Relaxed structures from a DFT study of Pt(CH3C(O)CHC(CH2)O)(acac) adsorbed on Si-terminated PtSi(011) (axes b < a < c)

They can include metastable forms and reference structures, such as a clean host or a free molecule. Learned potentials proposed many of the starting structures, and made any amorphous part.

A slab (C10H13O4Pt49Si48), relaxed in rev-vdW-DF2 with the first 48 atoms held:
124
Lattice="13.2958 0 0 -5.9615 11.8844 0 0 0 27.5" pbc="T T F"
Si 6.135 1.099 6
Si 12.101 1.52 6
Si 1.321 4.07 6
Si 7.286 4.491 6
Si -3.494 7.041 6
Si 2.472 7.462 6
Si 4.988 10.012 6
Si -2.342 10.433 6
Pt 3.877 0.831 6.859
Pt 8.06 2.352 6.859
Pt -0.938 3.802 6.859
Pt 3.245 5.323 6.859
Pt 7.544 6.773 6.859
Pt -1.569 8.294 6.859
Pt 2.729 9.744 6.859
Pt 6.912 11.265 6.859
Pt 10.164 0.376 7.21
Pt 1.167 1.826 7.21
Pt 5.35 3.347 7.21
Pt 9.648 4.797 7.21
Pt 0.535 6.318 7.21
Pt 4.834 7.768 7.21
Pt -4.279 9.289 7.21
Pt 0.019 10.739 7.21
Si 7.906 0.108 8.069
Si 10.422 2.658 8.069
Si 3.091 3.079 8.069
Si 5.607 5.629 8.069
Si -1.723 6.051 8.069
Si 0.793 8.601 8.069
Si 6.758 9.022 8.069
Si -4.021 11.572 8.069
Si 4.608 0.151 9.099
Si 7.124 2.701 9.099
Si -0.206 3.122 9.099
Si 2.31 5.672 9.099
Si 8.275 6.093 9.099
Si -2.505 8.643 9.099
Si 3.461 9.065 9.099
Si 5.977 11.615 9.099
Pt 0.567 0.984 9.958
Pt 4.866 2.433 9.958
Pt 9.049 3.955 9.958
Pt 0.051 5.405 9.958
Pt 4.234 6.926 9.958
Pt 8.533 8.376 9.958
Pt -0.58 9.897 9.958
Pt 3.719 11.347 9.958
Pt 5.806 9.375 10.244
Pt -3.283 10.877 10.231
Pt 6.946 0.479 10.275
Pt 11.166 1.975 10.27
Pt 2.124 3.436 10.287
Pt 6.361 4.939 10.272
Pt -2.689 6.417 10.266
Pt 1.545 7.896 10.267
Si 2.858 1.298 11.109
Si 8.932 1.652 11.136
Si -1.981 4.282 11.134
Si 4.123 4.601 11.111
Si 6.573 7.231 11.091
Si -0.692 7.562 11.096
Si 1.705 10.217 11.094
Si 7.782 10.555 11.109
Si -0.487 1.211 12.288
Si 5.542 1.695 12.289
Si 8.024 4.238 12.307
Si 0.671 4.588 12.302
Si 3.133 7.113 12.27
Si -1.534 10.157 12.259
Si 4.351 10.591 12.255
Si 9.165 7.628 12.36
Pt 5.1 8.325 12.899
Pt -3.783 9.928 12.902
Pt 10.491 1.005 13.056
Pt 1.488 2.372 13.109
Pt 5.723 4.007 13.086
Pt 9.993 5.43 13.053
Pt 0.87 6.897 13.101
Pt 0.397 11.347 13.078
Pt 3.628 0.491 13.201
Pt 7.81 1.933 13.216
Pt -1.275 3.391 13.22
Pt 2.974 4.819 13.194
Pt -1.771 7.832 13.191
Pt 2.423 9.35 13.184
Pt 6.634 10.784 13.173
Pt 7.233 6.476 13.257
Si 1.313 0.071 13.987
Si 4.917 6.095 14.088
Si 0.172 9.071 14.077
Si 3.842 2.734 14.192
Si 9.741 3.172 14.202
Si -1.036 5.667 14.194
Si 2.674 11.641 14.164
Si 6.883 8.687 14.476
Pt -4.917 10.154 15.467
H -2.283 9.762 15.723
O 0.152 9.173 15.775
C 4.848 6.326 16.032
O 6.043 8.351 15.963
H 3.955 6.926 16.262
C 6.087 7.061 16.336
H 4.79 5.326 16.483
C -1.743 10.348 16.474
H 10.194 5.949 16.592
C -0.41 10.071 16.605
C 7.266 6.502 16.787
O 8.778 8.407 16.786
H 7.252 5.439 17.029
C 8.516 7.183 16.993
O -3.805 11.339 16.961
H 1.186 11.392 17.055
C -2.56 11.29 17.176
C 9.669 6.346 17.482
C 0.588 10.616 17.57
H 4.797 0.951 17.75
H 1.288 9.814 17.843
H -2.915 6.971 18.036
H 9.347 5.491 18.09
C 3.926 0.419 18.158
H 3.126 1.135 18.379
H 0.147 11.044 18.471
H -1.731 11.816 19.097

A slab (C10H13O4Pt49Si48), relaxed in rev-vdW-DF2 with the first 48 atoms held:
124
Lattice="13.2958 0 0 -5.9615 11.8844 0 0 0 27.5" pbc="T T F"
Si 6.135 1.099 6
Si 12.101 1.52 6
Si 1.321 4.07 6
Si 7.286 4.491 6
Si -3.494 7.041 6
Si 2.472 7.462 6
Si 4.988 10.012 6
Si -2.342 10.433 6
Pt 3.877 0.831 6.859
Pt 8.06 2.352 6.859
Pt -0.938 3.802 6.859
Pt 3.245 5.323 6.859
Pt 7.544 6.773 6.859
Pt -1.569 8.294 6.859
Pt 2.729 9.744 6.859
Pt 6.912 11.265 6.859
Pt 10.164 0.376 7.21
Pt 1.167 1.826 7.21
Pt 5.35 3.347 7.21
Pt 9.648 4.797 7.21
Pt 0.535 6.318 7.21
Pt 4.834 7.768 7.21
Pt -4.279 9.289 7.21
Pt 0.019 10.739 7.21
Si 7.906 0.108 8.069
Si 10.422 2.658 8.069
Si 3.091 3.079 8.069
Si 5.607 5.629 8.069
Si -1.723 6.051 8.069
Si 0.793 8.601 8.069
Si 6.758 9.022 8.069
Si -4.021 11.572 8.069
Si 4.608 0.151 9.099
Si 7.124 2.701 9.099
Si -0.206 3.122 9.099
Si 2.31 5.672 9.099
Si 8.275 6.093 9.099
Si -2.505 8.643 9.099
Si 3.461 9.065 9.099
Si 5.977 11.615 9.099
Pt 0.567 0.984 9.958
Pt 4.866 2.433 9.958
Pt 9.049 3.955 9.958
Pt 0.051 5.405 9.958
Pt 4.234 6.926 9.958
Pt 8.533 8.376 9.958
Pt -0.58 9.897 9.958
Pt 3.719 11.347 9.958
Pt 6.355 4.917 10.236
Pt 6.954 0.465 10.259
Pt 11.176 1.958 10.27
Pt 2.133 3.439 10.258
Pt -2.676 6.413 10.259
Pt 1.558 7.902 10.261
Pt 5.789 9.397 10.299
Pt -3.275 10.873 10.264
Si 6.514 7.241 11.05
Si 2.839 1.295 11.096
Si 8.948 1.62 11.136
Si -1.973 4.254 11.096
Si 4.124 4.642 11.124
Si -0.678 7.592 11.089
Si 1.703 10.205 11.12
Si 7.794 10.555 11.138
Si 9.232 7.578 12.241
Si -0.423 1.164 12.286
Si 5.551 1.66 12.312
Si 8.049 4.115 12.268
Si 0.703 4.566 12.271
Si -1.571 10.146 12.269
Si 4.404 10.515 12.297
Si 3.265 7.116 12.379
Pt 10.563 0.933 13.039
Pt 5.648 3.974 13.03
Pt 10.058 5.34 13.031
Pt 7.338 6.3 13.012
Pt 1.513 2.367 13.109
Pt 2.915 4.872 13.128
Pt 0.862 6.894 13.062
Pt 5.218 8.313 13.087
Pt -3.89 9.867 13.065
Pt 0.398 11.344 13.055
Pt 3.576 0.436 13.18
Pt 7.84 1.864 13.226
Pt -1.23 3.372 13.196
Pt -1.795 7.857 13.171
Pt 2.428 9.312 13.191
Pt 6.714 10.772 13.256
Si 3.766 2.799 14.045
Si 9.778 3.106 14.137
Si -1.051 5.688 14.084
Si 0.137 9.084 14.136
Si 1.3 0.136 14.163
Si 7.499 8.636 14.177
Si 2.681 11.601 14.189
Si 5.548 6.383 14.602
O 3.883 2.704 15.733
Pt 7.557 6.983 15.72
O -1.016 5.596 15.768
H 5.197 0.362 15.916
H 3.843 5.026 16.048
H 1.475 6.515 16.068
C 4.786 5.562 16.19
H -3.119 9.716 16.235
C 4.92 2.382 16.533
O 9.73 6.863 16.544
C 5.905 4.713 16.72
C -0.569 6.511 16.653
C 5.016 0.928 16.85
O 7.035 5.25 16.945
H 4.651 6.404 16.893
C -2.778 7.747 16.935
C 5.814 3.302 16.996
C 0.878 6.369 16.987
C -1.361 7.495 17.169
C -3.263 9.15 17.175
H 4.053 0.574 17.251
H 1.075 5.342 17.334
H -4.337 9.149 17.406
H 5.821 0.714 17.562
H 6.656 2.916 17.573
H 1.201 7.088 17.749
H -0.856 8.215 17.815
H -2.694 9.662 17.964

A slab (C10H13O4Pt49Si48), relaxed in rev-vdW-DF2 with the first 48 atoms held:
124
Lattice="13.2958 0 0 -5.9615 11.8844 0 0 0 27.5" pbc="T T F"
Si 6.135 1.099 6
Si 12.101 1.52 6
Si 1.321 4.07 6
Si 7.286 4.491 6
Si -3.494 7.041 6
Si 2.472 7.462 6
Si 4.988 10.012 6
Si -2.342 10.433 6
Pt 3.877 0.831 6.859
Pt 8.06 2.352 6.859
Pt -0.938 3.802 6.859
Pt 3.245 5.323 6.859
Pt 7.544 6.773 6.859
Pt -1.569 8.294 6.859
Pt 2.729 9.744 6.859
Pt 6.912 11.265 6.859
Pt 10.164 0.376 7.21
Pt 1.167 1.826 7.21
Pt 5.35 3.347 7.21
Pt 9.648 4.797 7.21
Pt 0.535 6.318 7.21
Pt 4.834 7.768 7.21
Pt -4.279 9.289 7.21
Pt 0.019 10.739 7.21
Si 7.906 0.108 8.069
Si 10.422 2.658 8.069
Si 3.091 3.079 8.069
Si 5.607 5.629 8.069
Si -1.723 6.051 8.069
Si 0.793 8.601 8.069
Si 6.758 9.022 8.069
Si -4.021 11.572 8.069
Si 4.608 0.151 9.099
Si 7.124 2.701 9.099
Si -0.206 3.122 9.099
Si 2.31 5.672 9.099
Si 8.275 6.093 9.099
Si -2.505 8.643 9.099
Si 3.461 9.065 9.099
Si 5.977 11.615 9.099
Pt 0.567 0.984 9.958
Pt 4.866 2.433 9.958
Pt 9.049 3.955 9.958
Pt 0.051 5.405 9.958
Pt 4.234 6.926 9.958
Pt 8.533 8.376 9.958
Pt -0.58 9.897 9.958
Pt 3.719 11.347 9.958
Pt 6.955 0.467 10.29
Pt 11.178 1.968 10.251
Pt 2.133 3.442 10.264
Pt 6.357 4.935 10.258
Pt -2.682 6.412 10.264
Pt 1.539 7.901 10.251
Pt 5.797 9.39 10.267
Pt -3.262 10.872 10.288
Si 2.861 1.3 11.107
Si 8.929 1.66 11.076
Si -1.95 4.274 11.115
Si 4.127 4.609 11.116
Si 6.498 7.24 11.1
Si -0.687 7.578 11.131
Si 1.692 10.2 11.105
Si 7.793 10.563 11.094
Si -0.431 1.228 12.292
Si 5.533 1.625 12.268
Si 8.035 4.179 12.276
Si 0.725 4.622 12.282
Si 3.248 7.144 12.29
Si 9.215 7.573 12.296
Si -1.578 10.121 12.295
Si 4.402 10.556 12.299
Pt 10.541 1.051 12.95
Pt 1.548 2.408 13.035
Pt 5.728 3.93 13.037
Pt 0.923 6.926 13.032
Pt 10.008 5.374 13.072
Pt 5.215 8.357 13.069
Pt -3.911 9.867 13.124
Pt 0.394 11.31 13.103
Pt 3.61 0.412 13.189
Pt 7.835 1.883 13.183
Pt -1.217 3.438 13.221
Pt 3.02 4.847 13.194
Pt 7.228 6.349 13.181
Pt -1.794 7.829 13.224
Pt 2.429 9.334 13.171
Pt 6.716 10.796 13.208
Si 1.333 0.191 14.103
Si 9.775 3.116 14.076
Si 7.487 8.612 14.087
Si 2.713 11.626 14.094
Si 3.832 2.704 14.156
Si -0.955 5.698 14.175
Si 4.95 6.075 14.177
Si 0.151 9.064 14.18
Pt 4.678 11.03 15.139
O 9.44 3.119 15.715
O 1.3 0.456 15.78
C 7.364 8.452 16.018
H 6.378 7.993 16.184
H 3.949 0.136 16.283
H 10.36 5.575 16.299
H 8.178 7.813 16.388
O 6.47 10.635 16.427
C 7.44 9.839 16.516
O 10.007 0.621 16.719
C -4.044 11.518 16.669
C 9.982 3.546 16.862
C -4.576 10.318 17.017
C 3.245 0.119 17.135
C 9.863 5.013 17.109
H 8.797 5.294 17.078
H 3.159 1.159 17.487
C 10.638 1.236 17.615
H -3.962 9.634 17.606
C 10.541 2.674 17.754
H -2.307 11.371 17.932
H 10.294 5.302 18.074
H 12.551 0.54 18.258
C 11.505 0.508 18.606
H 10.964 3.11 18.66
H 5.246 11.34 18.672
H 11.46 0.987 19.594

A slab (C10H13O4Pt49Si48), relaxed in rev-vdW-DF2 with the first 48 atoms held:
124
Lattice="13.2958 0 0 -5.9615 11.8844 0 0 0 27.5" pbc="T T F"
Si 6.135 1.099 6
Si 12.101 1.52 6
Si 1.321 4.07 6
Si 7.286 4.491 6
Si -3.494 7.041 6
Si 2.472 7.462 6
Si 4.988 10.012 6
Si -2.342 10.433 6
Pt 3.877 0.831 6.859
Pt 8.06 2.352 6.859
Pt -0.938 3.802 6.859
Pt 3.245 5.323 6.859
Pt 7.544 6.773 6.859
Pt -1.569 8.294 6.859
Pt 2.729 9.744 6.859
Pt 6.912 11.265 6.859
Pt 10.164 0.376 7.21
Pt 1.167 1.826 7.21
Pt 5.35 3.347 7.21
Pt 9.648 4.797 7.21
Pt 0.535 6.318 7.21
Pt 4.834 7.768 7.21
Pt -4.279 9.289 7.21
Pt 0.019 10.739 7.21
Si 7.906 0.108 8.069
Si 10.422 2.658 8.069
Si 3.091 3.079 8.069
Si 5.607 5.629 8.069
Si -1.723 6.051 8.069
Si 0.793 8.601 8.069
Si 6.758 9.022 8.069
Si -4.021 11.572 8.069
Si 4.608 0.151 9.099
Si 7.124 2.701 9.099
Si -0.206 3.122 9.099
Si 2.31 5.672 9.099
Si 8.275 6.093 9.099
Si -2.505 8.643 9.099
Si 3.461 9.065 9.099
Si 5.977 11.615 9.099
Pt 0.567 0.984 9.958
Pt 4.866 2.433 9.958
Pt 9.049 3.955 9.958
Pt 0.051 5.405 9.958
Pt 4.234 6.926 9.958
Pt 8.533 8.376 9.958
Pt -0.58 9.897 9.958
Pt 3.719 11.347 9.958
Pt 11.192 1.962 10.249
Pt 6.939 0.448 10.295
Pt 2.13 3.445 10.276
Pt 6.349 4.946 10.263
Pt -2.692 6.411 10.281
Pt 1.548 7.912 10.284
Pt 5.794 9.379 10.256
Pt -3.265 10.877 10.266
Si 8.943 1.649 11.019
Si 2.85 1.302 11.113
Si -1.966 4.28 11.114
Si 4.114 4.623 11.123
Si 6.507 7.243 11.135
Si -0.689 7.574 11.103
Si 1.731 10.201 11.14
Si 7.791 10.541 11.086
Si -0.466 1.237 12.278
Si 5.481 1.678 12.253
Si 8.029 4.24 12.28
Si 0.7 4.646 12.289
Si 3.207 7.196 12.305
Si 9.178 7.583 12.299
Si -1.598 10.142 12.281
Si 4.361 10.535 12.299
Pt 10.494 0.957 12.995
Pt 7.808 1.95 13.047
Pt 5.699 3.981 13.037
Pt 0.39 11.409 13.041
Pt 1.514 2.425 13.073
Pt 9.995 5.372 13.122
Pt 0.895 6.944 13.124
Pt 5.201 8.371 13.053
Pt -3.93 9.898 13.073
Pt 3.576 0.442 13.213
Pt -1.236 3.411 13.196
Pt 2.982 4.89 13.2
Pt 7.232 6.379 13.232
Pt -1.812 7.825 13.175
Pt 6.684 10.817 13.167
Pt 2.443 9.389 13.284
Si 1.291 0.184 14.071
Si 9.794 3.06 14.08
Si 0.14 9.05 14.134
Si 3.795 2.753 14.153
Si -1 5.679 14.173
Si 4.94 6.115 14.192
Si 7.477 8.663 14.178
Si 2.572 11.755 14.174
Pt -0.307 10.711 15.52
O 0.949 0.243 15.746
O 8.55 0.406 15.825
H -2.643 11.405 15.894
C 9.633 2.586 15.963
C 8.438 1.715 16.159
H 10.568 2.044 16.169
C 7.29 2.295 16.647
H 9.58 3.491 16.581
O 5.483 0.681 16.676
C -3.23 10.955 16.699
C -4.553 11.307 16.715
C 5.97 1.806 16.933
H 7.417 3.347 16.911
H 4.968 3.71 17.048
H 6.98 10.214 17.145
O -1.233 9.861 17.235
C -2.459 10.059 17.502
C 5.068 2.79 17.648
C 7.658 10.919 17.659
H 4.078 2.347 17.802
H 7.061 11.81 17.902
H -3.852 8.651 18.345
H 5.504 3.08 18.617
H 8.021 10.459 18.58
C -2.999 9.269 18.662
H -2.206 8.621 19.052
H -3.346 9.937 19.465

A slab (C10H13O4Pt49Si48), relaxed in rev-vdW-DF2 with the first 48 atoms held:
124
Lattice="13.2958 0 0 -5.9615 11.8844 0 0 0 27.5" pbc="T T F"
Si 6.135 1.099 6
Si 12.101 1.52 6
Si 1.321 4.07 6
Si 7.286 4.491 6
Si -3.494 7.041 6
Si 2.472 7.462 6
Si 4.988 10.012 6
Si -2.342 10.433 6
Pt 3.877 0.831 6.859
Pt 8.06 2.352 6.859
Pt -0.938 3.802 6.859
Pt 3.245 5.323 6.859
Pt 7.544 6.773 6.859
Pt -1.569 8.294 6.859
Pt 2.729 9.744 6.859
Pt 6.912 11.265 6.859
Pt 10.164 0.376 7.21
Pt 1.167 1.826 7.21
Pt 5.35 3.347 7.21
Pt 9.648 4.797 7.21
Pt 0.535 6.318 7.21
Pt 4.834 7.768 7.21
Pt -4.279 9.289 7.21
Pt 0.019 10.739 7.21
Si 7.906 0.108 8.069
Si 10.422 2.658 8.069
Si 3.091 3.079 8.069
Si 5.607 5.629 8.069
Si -1.723 6.051 8.069
Si 0.793 8.601 8.069
Si 6.758 9.022 8.069
Si -4.021 11.572 8.069
Si 4.608 0.151 9.099
Si 7.124 2.701 9.099
Si -0.206 3.122 9.099
Si 2.31 5.672 9.099
Si 8.275 6.093 9.099
Si -2.505 8.643 9.099
Si 3.461 9.065 9.099
Si 5.977 11.615 9.099
Pt 0.567 0.984 9.958
Pt 4.866 2.433 9.958
Pt 9.049 3.955 9.958
Pt 0.051 5.405 9.958
Pt 4.234 6.926 9.958
Pt 8.533 8.376 9.958
Pt -0.58 9.897 9.958
Pt 3.719 11.347 9.958
Pt 6.941 0.472 10.268
Pt 11.178 1.951 10.26
Pt 2.135 3.44 10.263
Pt 6.353 4.934 10.266
Pt -2.68 6.426 10.272
Pt 1.546 7.905 10.277
Pt 5.804 9.383 10.272
Pt -3.268 10.878 10.27
Si -1.945 4.268 11.049
Si 2.84 1.298 11.127
Si 8.93 1.653 11.066
Si 4.121 4.606 11.13
Si 6.5 7.237 11.128
Si -0.687 7.595 11.121
Si 1.713 10.212 11.075
Si 7.799 10.544 11.136
Si -0.431 1.193 12.28
Si 5.51 1.631 12.284
Si 7.997 4.175 12.278
Si 0.707 4.608 12.312
Si 3.22 7.137 12.294
Si 9.163 7.578 12.281
Si -1.592 10.114 12.289
Si 4.394 10.527 12.281
Pt 10.51 0.95 13.041
Pt 1.537 2.415 13.049
Pt 9.99 5.333 13.009
Pt -1.237 3.381 13.116
Pt 5.703 3.934 13.065
Pt 0.87 6.884 13.072
Pt 5.197 8.354 13.065
Pt -3.931 9.885 13.054
Pt 0.399 11.317 13.059
Pt 3.577 0.408 13.206
Pt 7.83 1.886 13.163
Pt 3.013 4.86 13.217
Pt 7.23 6.353 13.211
Pt -1.872 7.819 13.189
Pt 2.424 9.326 13.168
Pt 6.682 10.806 13.225
Si 9.812 3.101 14.043
Si 0.187 9.099 14.116
Si 2.658 11.63 14.076
Si 1.295 0.166 14.182
Si 3.797 2.695 14.188
Si -1.12 5.73 14.182
Si 4.95 6.097 14.208
Si 7.467 8.64 14.187
O 9.747 3.188 15.724
Pt -1.111 8.376 15.734
O 2.974 11.541 15.736
H 7.072 3.345 15.993
C -1.349 5.261 16.058
H -1.373 4.167 16.153
H 4.56 9.54 16.253
H 0.675 10.686 16.305
C 9.025 4.006 16.524
H -0.486 5.673 16.603
C -2.591 5.918 16.589
C 2.746 10.548 16.627
O -2.593 7.162 16.796
C 7.692 3.457 16.903
C 9.475 5.228 16.919
C 1.455 10.195 16.898
C 4.014 9.946 17.124
H 7.813 2.446 17.324
H 8.784 5.838 17.504
H 7.168 4.102 17.618
O -0.171 8.655 17.609
H 4.654 10.732 17.554
C 0.955 9.199 17.805
H 3.869 9.144 17.851
H 2.282 7.877 18.84
C 1.669 8.768 19.057
H 2.32 9.549 19.465
H 0.919 8.472 19.801
